Computed properties of Cu2PBr (P3m1)

Cu2PBr was modelled from Hg2AsBr (P3m1; itself a randomly generated crystal) by replacing As by Bi, then replacing Bi by P, then replacing Hg by Cu.

How was it computed?
GPAW relaxed the cell in PBE, with GPAW's PBE PAW data sets, plane waves to 550 eV, Gaussian smearing of 0.1 eV. A copy was also relaxed with the machine-learned potential PET-OMat-S.

Computing times, on virtual CPUs of a shared server
Method | k-points | One run
PBE (GPAW) | 13×13×6 | 68 s on 2 CPUs
PET-OMat-S | n/a | under 1 s on 1 CPU
One run is the wall time to compute the 4-atom cell from scratch, at fixed geometry with those k-points, plus any analysis of its bands, orbitals and charges, which differs between methods.

A machine-learned potential finds that this structure, once disturbed, distorts and gains at least 121 meV per atom. The density of states is a broadened average over interpolated bands, and can be 20% or more from the value at the Fermi level itself. The formation energy's elemental references include the Br2 molecule and orthorhombic P. The Fermi velocity is from interpolated bands, which at times puts it 10 to 20% too low.

Where are the atoms?
The crystal is trigonal (P3m1). Its primitive cell in extended XYZ format, in Å:
4
Lattice="3.5174 0 0 -1.7587 3.0462 0 0 0 6.7553" pbc="T T T"
P 0 0 3.08
Br 1.759 1.015 6.746
Cu 0 2.031 1.752
Cu 1.759 1.015 4.287

What does the calculation predict?
Formation energy (eV/atom): PBE gives −0.006, PET-OMat-S gives −0.029
Volume per atom (Å³): PBE gives 18.10, PET-OMat-S gives 18.17
Bulk modulus (GPa): PET-OMat-S gives 67
Density of states at E_F (states/eV per atom): PBE gives 0.66
Mean Fermi velocity (10⁵ m/s): PBE gives 3.6

It has no band gap in PBE.

What is known of its stability?
At 0 K, PET-OMat-S finds it unstable, with imaginary vibration in a supercell of 32 atoms (down to 65i cm⁻¹).